Relaxed structures from a DFT study of interstitial O in amorphous InGaZnO4

They can include metastable forms and reference structures, such as a clean host or a free molecule. Learned potentials proposed many of the starting structures, and made any amorphous part.

A periodic cell (Ga24In24O97Zn24), relaxed in r2SCAN:
169
Lattice="12.747 0 0 0 12.747 0 0 0 12.747" pbc="T T T"
O 2.732 4.365 0.007
In 8.736 1.882 0.131
O 6.816 3.003 0.107
In 7.002 10.135 0.144
O 3.774 7.065 0.177
O 8.062 12.135 0.205
O 10.452 0.462 0.275
O 10.011 3.518 0.261
O 6.78 5.774 0.307
O 10.427 6.894 0.313
Zn 5.122 2.069 0.496
Ga 9.816 11.415 0.511
O 5.957 8.365 0.602
O 9.013 9.555 0.668
In 3.375 11.621 0.665
O 11.814 0.657 0.754
In 12.729 3.007 0.79
O 1.007 6.714 1.114
O 1.572 12.591 1.164
Zn 3.86 8.716 1.305
O 12.511 10.367 1.409
O 4.001 0.828 1.493
Zn 6.971 7.14 1.689
Zn 3.339 4.004 1.775
Zn 6.703 4.294 1.786
Zn 10.098 4.067 2.079
Ga 10.341 6.963 2.133
O 8.116 1.713 2.163
O 1.717 2.943 2.155
O 5.072 3.278 2.184
Zn 12.538 12.196 2.204
Ga 2.22 1.16 2.354
O 3.878 10.447 2.428
O 7.027 10.365 2.387
O 9.688 11.486 2.446
O 11.505 2.773 2.473
In 7.776 12.465 2.455
O 11.287 5.526 2.671
O 8.547 7.288 2.73
O 8.325 4.43 2.908
O 10.917 8.507 2.928
In 8.952 9.426 2.857
O 3.419 7.787 2.988
In 1.486 6.842 3.108
Ga 12.38 9.572 3.07
Zn 5.116 1.599 3.239
O 6.171 6.082 3.201
Ga 5.467 10.651 3.344
O 2.992 5.172 3.402
O 0.604 0.857 3.466
O 5.913 12.459 3.61
Ga 4.44 6.416 3.687
O 1.091 8.821 3.92
O 3.247 1.536 3.967
O 11.991 11.139 3.958
Ga 11.922 2.144 4.125
In 8.393 2.574 4.099
Ga 7.992 5.91 4.192
Zn 2.962 9.622 4.155
In 2.291 3.446 4.541
O 8.382 0.276 4.561
In 11.406 5.239 4.727
O 5.08 9.542 4.733
In 10.081 11.75 4.661
O 6.441 2.037 4.849
O 10.234 3.317 4.844
O 0.511 6.292 4.881
O 8.989 9.872 4.87
Zn 0.408 12.359 4.94
O 0.262 3.438 5.038
O 9.672 6.395 4.996
O 2.356 11.498 4.99
O 11.265 0.777 5.18
Ga 6.66 0.208 5.405
Ga 3.227 0.333 5.382
O 4.453 6.897 5.448
O 7.575 4.543 5.509
O 3.947 3.627 5.809
Zn 5.858 3.597 5.845
O 7.347 7.233 5.827
Ga 5.731 8.215 5.846
O 4.857 12.638 6.039
In 9.485 8.198 6.091
O 11.537 8.954 6.138
In 0.557 7.923 6.152
O 2.224 1.332 6.567
Zn 3.74 5.532 6.572
O 2.254 9.064 6.613
Zn 9.619 3.818 6.668
Zn 1.865 10.898 6.818
O 10.136 11.682 6.81
O 0.186 12.003 6.848
O 11.434 4.912 6.884
Ga 0.208 3.824 7.026
O 1.928 4.525 7.036
Ga 7.312 5.702 7.085
O 7.131 12.226 7.127
Zn 11.712 10.517 7.191
In 10.88 0.858 7.336
O 5.619 4.958 7.361
O 5.53 8.838 7.549
O 9.287 2.108 7.599
O 12.55 2.117 7.609
In 3.199 2.85 7.796
O 8.416 9.484 7.834
Ga 8.597 11.33 7.773
Ga 1.075 0.613 7.958
O 10.141 7.232 7.993
O 8.65 4.778 8.059
In 5.186 12.347 8.056
O 3.438 6.782 8.2
In 3.599 8.879 8.25
O 0.328 7.171 8.274
O 4.786 1.656 8.38
O 2.252 11.924 8.43
Ga 11.58 5.979 8.497
O 7.024 6.788 8.778
Zn 9.979 8.968 8.949
O 0.135 4.473 8.983
In 1.821 5.697 9.069
O 11.65 9.946 9.09
In 5.106 5.891 9.184
O 4.563 10.69 9.195
O 11.947 0.305 9.271
O 1.829 1.832 9.258
In 6.819 8.872 9.295
O 3.458 4.317 9.362
O 9.365 11.716 9.418
In 8.735 2.883 9.466
In 8.913 6.299 9.607
Zn 0.267 8.53 9.761
O 2.14 9.329 9.753
In 12.604 2.504 9.91
O 6.681 3.352 9.922
Ga 5.625 1.899 10.015
O 6.086 0.1 10.06
Ga 2.096 11.173 10.105
Ga 11.234 11.528 10.098
O 10.695 3.092 10.24
O 10.916 5.992 10.268
O 8.853 8.278 10.432
O 5.061 7.891 10.506
O 6.898 10.409 10.74
Zn 8.021 12.284 10.719
Ga 5.157 11.4 10.833
O 8.429 1.399 10.916
O 1.926 6.71 10.921
Zn 2.628 1.343 10.971
O 8.647 4.745 10.987
O 5.317 5.264 11.149
O 0.5 11.308 11.082
Zn 3.754 4.012 11.22
Zn 3.141 8.351 11.244
O 3.229 12.194 11.181
O 4.364 2.153 11.397
Ga 10.585 4.472 11.489
Ga 6.945 4.368 11.608
O 12.357 8.355 11.593
O 10.624 10.782 11.704
O 0.843 1.939 11.786
In 10.252 8.658 11.947
Zn 0.456 0.071 12.235
O 12.357 4.606 12.239
Ga 5.461 6.911 12.159
Zn 12.292 6.546 12.486
Ga 2.227 6.099 12.636
Zn 0.631 9.766 12.563
O 5.253 11.249 12.646
O 2.621 9.655 12.682

A periodic cell (Ga24In24O97Zn24), relaxed in HSE06:
169
Lattice="12.747 0 0 0 12.747 0 0 0 12.747" pbc="T T T"
O 2.825 4.399 0.013
In 8.745 1.888 0.13
O 6.82 2.997 0.106
O 3.776 7.097 0.143
In 6.991 10.129 0.139
O 10.018 3.511 0.25
O 8.045 12.111 0.201
O 10.446 0.45 0.305
O 6.756 5.76 0.313
O 10.442 6.92 0.329
Zn 5.097 2.079 0.501
Ga 9.796 11.408 0.505
O 5.974 8.355 0.595
O 11.788 0.647 0.744
O 9.003 9.554 0.661
In 3.378 11.62 0.669
In 12.685 2.984 0.761
O 1.029 6.678 1.138
O 1.581 12.586 1.152
Zn 3.858 8.711 1.308
O 12.519 10.359 1.415
O 3.998 0.813 1.524
Zn 6.964 7.119 1.696
Zn 3.278 3.976 1.823
Zn 6.684 4.282 1.786
O 1.664 2.902 2.017
O 8.125 1.683 2.145
Zn 10.09 4.069 2.071
Ga 10.334 6.971 2.144
O 5.05 3.272 2.172
Zn 12.547 12.188 2.188
Ga 2.204 1.177 2.346
O 3.89 10.434 2.43
O 7.024 10.363 2.389
O 9.673 11.472 2.442
In 7.772 12.449 2.448
O 11.48 2.757 2.46
O 11.258 5.525 2.683
O 8.543 7.292 2.731
In 8.949 9.425 2.848
O 8.307 4.41 2.918
O 10.912 8.514 2.926
O 3.421 7.737 2.975
In 1.491 6.828 3.127
Ga 12.378 9.569 3.07
O 6.169 6.073 3.223
Zn 5.093 1.613 3.252
Ga 5.473 10.648 3.352
O 0.602 0.847 3.451
O 2.977 5.13 3.477
O 5.917 12.455 3.614
Ga 4.436 6.386 3.707
O 1.101 8.819 3.901
O 3.211 1.606 3.981
O 11.984 11.134 3.954
Ga 11.939 2.134 4.096
In 8.422 2.535 4.061
Zn 2.955 9.638 4.129
Ga 7.995 5.895 4.196
O 8.386 0.26 4.542
In 10.082 11.745 4.65
In 2.311 3.487 4.742
In 11.392 5.225 4.725
O 5.08 9.54 4.739
O 6.48 2.047 4.835
O 10.209 3.317 4.84
O 0.478 6.315 4.878
O 9.012 9.864 4.857
Zn 0.405 12.353 4.924
O 0.243 3.431 5.017
O 9.672 6.399 4.987
O 2.374 11.527 4.986
O 11.254 0.782 5.158
Ga 6.665 0.22 5.39
Ga 3.23 0.368 5.375
O 4.459 6.89 5.456
O 7.599 4.574 5.553
O 7.354 7.256 5.844
O 4.035 3.604 5.902
Zn 5.93 3.593 5.89
Ga 5.729 8.214 5.851
O 4.861 12.69 6.042
In 9.5 8.197 6.072
In 0.549 7.925 6.159
O 11.543 8.955 6.152
O 2.23 1.349 6.57
Zn 3.807 5.525 6.62
O 2.224 9.072 6.637
Zn 9.572 3.828 6.657
Zn 1.873 10.917 6.801
O 10.128 11.701 6.799
O 0.186 12.008 6.827
O 1.929 4.444 6.922
O 11.426 4.907 6.876
Ga 0.188 3.815 7.023
Ga 7.336 5.746 7.112
O 7.132 12.233 7.11
Zn 11.701 10.535 7.188
In 10.872 0.872 7.306
O 5.654 5.008 7.412
O 9.292 2.116 7.61
O 12.54 2.108 7.599
O 5.507 8.806 7.564
In 3.207 2.837 7.836
O 8.405 9.502 7.833
Ga 8.597 11.34 7.766
Ga 1.065 0.61 7.945
O 10.135 7.236 7.974
In 5.208 12.366 8.049
O 8.655 4.795 8.085
O 3.412 6.785 8.209
In 3.582 8.886 8.246
O 0.326 7.163 8.272
O 4.784 1.645 8.42
O 2.22 11.922 8.431
Ga 11.572 5.981 8.471
O 7.053 6.822 8.805
O 0.168 4.465 8.945
Zn 9.97 8.966 8.935
In 1.812 5.712 9.095
O 11.64 9.951 9.082
O 11.928 0.299 9.246
O 1.821 1.828 9.245
In 5.112 5.963 9.193
O 4.562 10.719 9.162
O 3.437 4.341 9.346
In 6.827 8.883 9.281
O 9.352 11.713 9.414
In 8.754 2.878 9.475
In 8.928 6.306 9.623
Zn 0.259 8.542 9.76
O 2.149 9.334 9.756
In 12.599 2.489 9.884
O 6.714 3.316 9.946
Ga 5.639 1.885 10.04
O 6.1 0.09 10.073
Ga 2.087 11.179 10.104
Ga 11.216 11.529 10.084
O 10.71 3.1 10.223
O 10.926 5.973 10.236
O 8.892 8.277 10.439
O 5.059 7.887 10.496
O 6.878 10.383 10.736
Zn 8.024 12.288 10.728
Ga 5.152 11.391 10.818
O 8.473 1.396 10.927
O 1.91 6.702 10.938
Zn 2.62 1.344 10.964
O 8.658 4.759 10.998
O 5.356 5.275 11.117
O 0.497 11.309 11.076
Zn 3.794 4.029 11.202
O 3.225 12.193 11.174
Zn 3.131 8.353 11.253
O 4.359 2.157 11.396
Ga 10.596 4.469 11.476
Ga 6.961 4.361 11.61
O 12.355 8.359 11.596
O 0.81 1.929 11.749
O 10.619 10.79 11.701
In 10.261 8.668 11.957
Zn 0.451 0.069 12.237
O 12.347 4.609 12.245
Ga 5.466 6.912 12.154
Zn 12.301 6.55 12.516
Ga 2.247 6.095 12.647
Zn 0.63 9.778 12.559
O 5.236 11.225 12.628
O 2.619 9.667 12.692

A periodic cell (Ga24In24O97Zn24, charge -1, net moment 1 μB), relaxed in r2SCAN:
169
Lattice="12.747 0 0 0 12.747 0 0 0 12.747" pbc="T T T"
Ga 2.309 6.043 0
In 8.956 1.585 0.112
O 3.119 4.438 0.105
In 7.071 10.112 0.116
O 10.6 6.919 0.177
O 3.63 7.369 0.165
O 6.491 8.079 0.197
O 9.836 3.463 0.283
O 8.239 12.171 0.262
Zn 5.102 1.949 0.457
O 11.019 0.315 0.607
O 6.869 5.168 0.601
Ga 10.135 11.355 0.609
In 3.257 11.701 0.614
O 9.079 9.573 0.675
O 1.345 12.659 1.15
O 11.933 10.534 1.18
In 0.128 3.991 1.326
O 3.839 0.828 1.424
O 1.137 5.904 1.396
Zn 7.112 6.786 1.5
Zn 3.066 8.883 1.478
Zn 7.02 3.648 1.778
Zn 3.578 4.054 1.913
Ga 10.494 6.93 1.984
O 1.054 8.633 1.983
Zn 10.034 3.888 2.119
Zn 12.272 12.442 2.134
O 8.252 1.705 2.2
O 5.2 3.072 2.205
Ga 2.105 1.22 2.311
O 1.845 3.086 2.3
O 6.969 10.279 2.309
O 11.606 2.748 2.436
O 3.739 10.533 2.436
In 7.781 12.427 2.426
O 9.61 11.41 2.528
O 11.33 5.403 2.582
O 8.683 7.149 2.564
In 8.942 9.293 2.815
Ga 12.399 9.591 2.823
O 10.98 8.436 2.927
O 8.377 4.274 3.063
O 3.458 7.818 3.083
In 1.556 6.881 3.196
Ga 5.402 10.608 3.229
Zn 5.083 1.482 3.263
O 6.303 6.296 3.302
O 0.576 0.911 3.483
O 3.197 5.19 3.527
O 5.908 12.422 3.554
Ga 4.564 6.507 3.756
O 12.052 11.159 3.776
O 3.229 1.497 3.954
Ga 8.013 5.852 4.136
Ga 11.957 2.184 4.157
In 8.5 2.421 4.237
O 1.131 8.99 4.194
Zn 3.016 9.671 4.371
O 8.362 0.206 4.574
In 2.374 3.441 4.559
In 10.107 11.682 4.588
In 11.411 5.284 4.7
O 5.09 9.608 4.735
O 8.986 9.805 4.815
Zn 0.486 12.267 4.833
O 6.49 2.017 4.902
O 10.313 3.339 4.881
O 0.491 6.354 4.895
O 0.318 3.506 5.014
O 9.658 6.383 4.97
O 11.172 0.795 5.084
O 2.381 11.522 5.085
Ga 6.64 0.177 5.391
Ga 3.221 0.373 5.421
O 4.501 6.974 5.527
O 7.59 4.594 5.576
O 3.998 3.609 5.874
Zn 5.91 3.594 5.878
O 7.377 7.319 5.937
Ga 5.771 8.303 5.887
In 9.48 8.188 6.079
O 4.857 12.667 6.051
In 0.58 7.996 6.177
O 11.522 8.97 6.165
O 2.236 1.4 6.579
Zn 3.771 5.56 6.577
Zn 9.613 3.922 6.678
O 2.282 9.123 6.742
O 10.135 11.713 6.708
O 0.181 12.084 6.754
O 11.456 4.976 6.864
Zn 1.851 10.949 6.924
Ga 0.241 3.892 6.999
O 1.972 4.58 7.064
Ga 7.311 5.767 7.104
Zn 11.725 10.6 7.096
O 7.122 12.226 7.109
In 10.854 0.918 7.238
O 5.631 4.997 7.402
O 9.25 2.168 7.535
O 12.518 2.199 7.535
O 5.55 8.967 7.572
Ga 8.614 11.348 7.677
In 3.229 2.886 7.844
O 8.452 9.507 7.769
Ga 1.014 0.71 7.938
O 10.143 7.251 7.99
O 8.638 4.833 8.104
In 5.224 12.406 8.076
O 3.422 6.824 8.219
O 0.347 7.22 8.273
O 4.845 1.706 8.409
In 3.653 8.925 8.403
Ga 11.59 6.026 8.474
O 2.13 12.018 8.499
O 7.01 6.863 8.837
Zn 10.019 9.02 8.898
O 0.149 4.539 8.97
O 11.647 10.063 8.987
In 1.84 5.735 9.093
O 11.906 0.396 9.15
O 1.822 1.94 9.217
In 5.114 5.947 9.195
In 6.908 8.951 9.237
O 4.537 10.8 9.201
O 9.372 11.749 9.286
O 3.509 4.396 9.429
In 8.745 2.868 9.458
In 8.921 6.333 9.638
Zn 0.214 8.708 9.594
O 2.057 9.457 9.773
In 12.597 2.585 9.927
O 6.712 3.35 10.016
Ga 11.22 11.626 10.031
O 6.126 0.123 10.13
Ga 5.631 1.903 10.081
O 10.686 3.211 10.172
Ga 1.963 11.312 10.186
O 10.969 6.059 10.261
O 4.762 8.059 10.376
O 8.88 8.336 10.366
O 6.917 10.441 10.721
Zn 8.101 12.227 10.684
O 8.749 1.283 10.838
Ga 5.145 11.419 10.855
Zn 2.518 1.406 11.012
O 8.666 4.805 11.024
O 1.704 6.628 11.086
O 0.333 11.54 11.085
Zn 3.971 4.073 11.245
O 5.477 5.488 11.21
O 3.208 12.258 11.199
Zn 2.818 8.449 11.302
O 4.309 2.164 11.377
O 12.336 8.512 11.432
O 10.439 10.853 11.542
Ga 10.503 4.42 11.571
O 0.786 1.954 11.718
Ga 7.026 4.266 11.752
Zn 12.318 6.559 11.783
In 10.239 8.716 11.911
Ga 5.263 7.192 11.983
O 12.28 4.642 12.205
Zn 12.737 0.359 12.362
Zn 0.368 10.029 12.494
O 2.341 9.869 12.618
O 6.873 2.579 12.691
O 5.195 11.111 12.654

A periodic cell (Ga24In24O97Zn24, charge -1, net moment 1 μB), relaxed in HSE06:
169
Lattice="12.747 0 0 0 12.747 0 0 0 12.747" pbc="T T T"
Ga 2.297 6.034 0.005
In 8.909 1.59 0.113
O 3.133 4.448 0.105
In 7.056 10.106 0.11
O 10.599 6.959 0.18
O 3.615 7.359 0.166
O 6.46 8.085 0.203
O 9.812 3.444 0.29
O 8.239 12.178 0.268
Zn 5.083 1.955 0.45
O 11.034 0.306 0.618
O 6.877 5.184 0.587
Ga 10.133 11.368 0.603
In 3.258 11.693 0.609
O 9.063 9.589 0.662
O 1.355 12.666 1.144
O 11.932 10.522 1.173
O 3.839 0.809 1.431
In 0.123 4.024 1.369
O 1.164 5.895 1.433
Zn 7.106 6.796 1.5
Zn 3.068 8.87 1.484
Zn 6.993 3.673 1.774
Zn 3.559 4.055 1.921
Ga 10.483 6.939 1.98
O 1.053 8.619 2.048
Zn 10.029 3.886 2.118
Zn 12.281 12.433 2.124
O 8.245 1.683 2.2
O 5.185 3.063 2.193
Ga 2.107 1.221 2.308
O 1.839 3.081 2.301
O 6.974 10.285 2.303
O 3.762 10.522 2.434
In 7.792 12.414 2.427
O 11.615 2.771 2.452
O 9.612 11.406 2.527
O 11.307 5.414 2.591
O 8.679 7.164 2.557
In 8.945 9.301 2.803
Ga 12.379 9.592 2.811
O 10.968 8.443 2.919
O 8.364 4.259 3.065
O 3.466 7.791 3.082
In 1.572 6.872 3.228
Ga 5.419 10.608 3.236
Zn 5.081 1.472 3.252
O 6.307 6.287 3.31
O 0.581 0.904 3.479
O 3.206 5.175 3.558
O 5.925 12.419 3.556
Ga 4.572 6.497 3.772
O 12.05 11.154 3.772
O 3.233 1.504 3.957
Ga 8.011 5.835 4.135
Ga 11.976 2.182 4.156
In 8.513 2.402 4.214
O 1.157 8.994 4.211
Zn 3.029 9.688 4.335
O 8.37 0.202 4.565
In 2.391 3.431 4.584
In 10.111 11.683 4.582
In 11.394 5.288 4.702
O 5.104 9.604 4.737
O 9.009 9.802 4.799
Zn 0.508 12.248 4.814
O 6.52 2.022 4.906
O 10.298 3.344 4.878
O 0.464 6.372 4.894
O 0.336 3.5 5.011
O 9.648 6.39 4.958
O 11.164 0.805 5.073
O 2.408 11.529 5.083
Ga 6.654 0.187 5.388
Ga 3.24 0.38 5.423
O 4.513 6.972 5.535
O 7.585 4.618 5.592
O 4.012 3.603 5.896
Zn 5.926 3.595 5.89
Ga 5.77 8.306 5.905
O 7.38 7.341 5.974
In 9.486 8.188 6.064
O 4.874 12.684 6.055
In 0.575 8.002 6.183
O 11.521 8.964 6.183
O 2.252 1.401 6.572
Zn 3.783 5.562 6.599
Zn 9.594 3.925 6.678
O 10.135 11.732 6.698
O 0.193 12.079 6.729
O 2.253 9.116 6.798
O 11.46 4.968 6.854
Zn 1.866 10.951 6.914
Ga 0.248 3.892 6.992
O 1.978 4.568 7.058
Ga 7.312 5.784 7.12
Zn 11.718 10.613 7.09
O 7.13 12.229 7.104
In 10.859 0.93 7.218
O 5.637 5.02 7.425
O 12.525 2.195 7.518
O 9.272 2.176 7.557
O 5.542 8.949 7.598
Ga 8.625 11.357 7.672
O 8.464 9.52 7.764
Ga 1.02 0.706 7.912
In 3.233 2.885 7.851
O 10.139 7.237 7.976
O 8.635 4.844 8.112
In 5.245 12.418 8.072
O 3.411 6.823 8.236
O 0.343 7.207 8.273
O 4.844 1.702 8.421
In 3.649 8.92 8.423
Ga 11.591 6.019 8.46
O 2.113 12.016 8.495
O 7.015 6.871 8.875
Zn 10.034 9 8.877
O 0.155 4.527 8.957
O 11.646 10.066 8.976
O 11.898 0.389 9.12
In 1.833 5.728 9.096
O 1.823 1.935 9.189
In 5.106 5.973 9.202
In 6.944 8.951 9.217
O 4.529 10.822 9.178
O 9.369 11.751 9.284
O 3.502 4.404 9.425
In 8.761 2.862 9.47
In 8.933 6.326 9.646
Zn 0.219 8.712 9.582
O 2.059 9.463 9.788
In 12.597 2.563 9.888
O 6.734 3.332 10.027
Ga 11.218 11.625 10.015
O 6.127 0.117 10.13
Ga 5.64 1.899 10.084
O 10.699 3.186 10.188
O 10.974 6.032 10.243
Ga 1.957 11.316 10.177
O 4.716 8.044 10.39
O 8.91 8.328 10.359
O 6.906 10.416 10.711
Zn 8.104 12.229 10.681
O 8.737 1.289 10.848
Ga 5.143 11.409 10.837
Zn 2.52 1.399 10.982
O 8.681 4.797 11.024
O 1.679 6.609 11.096
O 0.329 11.551 11.067
Zn 3.977 4.078 11.24
O 5.481 5.491 11.2
O 3.202 12.247 11.197
Zn 2.801 8.446 11.318
O 4.31 2.167 11.367
O 12.321 8.521 11.415
O 10.444 10.866 11.539
Ga 10.507 4.383 11.584
O 0.78 1.941 11.665
Ga 7.038 4.27 11.748
Zn 12.287 6.561 11.764
In 10.237 8.739 11.911
Ga 5.247 7.187 11.984
O 12.25 4.656 12.262
Zn 12.739 0.369 12.357
Zn 0.353 10.046 12.464
O 2.327 9.866 12.646
O 5.191 11.107 12.634
O 6.863 2.594 12.697

A periodic cell (Ga24In24O97Zn24, charge -2), relaxed in r2SCAN:
169
Lattice="12.747 0 0 0 12.747 0 0 0 12.747" pbc="T T T"
Ga 2.306 6.05 0.015
In 8.995 1.576 0.125
O 3.124 4.442 0.098
In 7.08 10.123 0.122
O 10.584 6.917 0.166
O 3.636 7.369 0.153
O 6.498 8.087 0.194
O 9.833 3.476 0.29
O 8.24 12.172 0.276
Zn 5.113 1.956 0.456
O 11.004 0.339 0.594
O 6.872 5.184 0.602
Ga 10.15 11.358 0.611
In 3.286 11.72 0.61
O 9.081 9.57 0.68
O 11.908 10.585 1.175
O 1.363 12.656 1.158
In 0.131 3.986 1.333
O 3.85 0.841 1.436
O 1.155 5.864 1.418
Zn 7.105 6.803 1.511
Zn 2.978 8.909 1.453
O 0.958 8.64 1.675
Zn 7.024 3.653 1.774
Zn 3.586 4.062 1.904
Ga 10.499 6.945 1.974
Zn 10.03 3.904 2.125
Zn 12.279 12.419 2.131
O 8.258 1.706 2.204
O 5.209 3.068 2.202
Ga 2.103 1.216 2.322
O 1.847 3.076 2.294
O 6.963 10.277 2.316
O 11.601 2.758 2.449
O 3.723 10.543 2.423
In 7.773 12.427 2.43
O 9.604 11.42 2.532
O 11.32 5.412 2.576
O 8.687 7.157 2.568
In 8.965 9.301 2.815
Ga 12.49 9.56 2.81
O 11.008 8.445 2.912
O 8.368 4.285 3.064
In 1.421 7.058 3.119
O 3.403 7.835 3.06
Ga 5.381 10.599 3.223
Zn 5.067 1.474 3.253
O 6.281 6.342 3.302
O 0.569 0.899 3.485
O 3.238 5.166 3.508
O 5.899 12.417 3.555
Ga 4.518 6.527 3.733
O 12.064 11.14 3.77
O 3.22 1.503 3.966
Ga 7.995 5.868 4.134
Ga 11.964 2.177 4.162
In 8.498 2.426 4.238
O 1.09 8.97 4.25
Zn 2.967 9.643 4.392
In 2.376 3.481 4.534
O 8.362 0.207 4.573
In 10.12 11.678 4.581
In 11.409 5.294 4.698
O 5.066 9.6 4.729
O 8.981 9.807 4.814
Zn 0.492 12.241 4.831
O 6.489 2.016 4.901
O 10.309 3.346 4.885
O 0.481 6.35 4.859
O 0.325 3.491 5.023
O 9.646 6.38 4.976
O 11.165 0.798 5.089
O 2.383 11.522 5.1
Ga 6.639 0.174 5.385
Ga 3.215 0.377 5.433
O 4.478 6.979 5.514
O 7.563 4.6 5.561
O 3.984 3.6 5.881
Zn 5.892 3.598 5.857
O 7.368 7.316 5.93
Ga 5.757 8.296 5.875
In 0.579 8.028 6.131
In 9.469 8.187 6.08
O 4.858 12.673 6.054
O 11.486 8.951 6.211
O 2.239 1.371 6.62
Zn 3.763 5.565 6.572
Zn 9.633 3.909 6.69
O 10.138 11.706 6.697
O 2.298 9.132 6.772
O 0.177 12.08 6.758
O 11.459 4.969 6.866
Zn 1.853 10.951 6.948
Ga 0.244 3.883 7
O 1.969 4.586 7.069
Ga 7.307 5.759 7.096
Zn 11.726 10.594 7.098
O 7.126 12.221 7.101
In 10.865 0.9 7.25
O 5.623 4.999 7.395
O 9.265 2.158 7.546
O 12.52 2.195 7.548
O 5.557 8.957 7.566
Ga 8.621 11.348 7.675
In 3.222 2.883 7.846
O 8.453 9.508 7.78
Ga 1.008 0.69 7.977
O 10.132 7.233 7.995
O 8.632 4.818 8.093
In 5.236 12.41 8.075
O 3.43 6.824 8.227
O 0.349 7.219 8.264
O 4.844 1.708 8.412
In 3.66 8.931 8.397
Ga 11.598 6.029 8.469
O 2.099 11.989 8.551
O 7.017 6.855 8.827
Zn 10.026 9.007 8.892
O 0.152 4.536 8.977
O 11.648 10.055 8.991
In 1.839 5.743 9.089
O 11.933 0.388 9.161
O 1.823 1.947 9.232
In 5.118 5.947 9.192
In 6.902 8.945 9.243
O 4.565 10.797 9.201
O 9.401 11.787 9.261
O 3.509 4.396 9.427
In 8.75 2.853 9.467
In 8.923 6.323 9.63
Zn 0.225 8.705 9.59
O 2.066 9.436 9.775
In 12.603 2.59 9.944
O 6.718 3.348 10.016
O 6.146 0.129 10.116
Ga 5.635 1.903 10.08
Ga 11.261 11.609 10.054
O 10.687 3.202 10.186
O 10.97 6.044 10.258
Ga 1.95 11.278 10.252
O 4.802 8.054 10.371
O 8.879 8.327 10.363
O 6.936 10.446 10.723
Zn 8.147 12.208 10.691
O 8.75 1.279 10.855
Ga 5.163 11.436 10.853
Zn 2.52 1.404 11.017
O 8.667 4.801 11.021
O 1.707 6.622 11.09
O 0.31 11.501 11.115
Zn 3.968 4.073 11.24
O 5.484 5.483 11.206
O 3.224 12.276 11.19
Zn 2.85 8.435 11.288
O 4.317 2.166 11.38
O 12.323 8.5 11.419
O 10.376 10.867 11.525
Ga 10.504 4.425 11.574
O 0.782 1.931 11.73
Ga 7.031 4.267 11.757
Zn 12.316 6.558 11.786
In 10.238 8.726 11.905
Ga 5.275 7.183 11.989
O 12.282 4.64 12.209
Zn 0.003 0.31 12.366
O 2.425 9.926 12.526
O 6.885 2.588 12.694
Zn 0.432 9.835 12.654
O 5.237 11.171 12.657
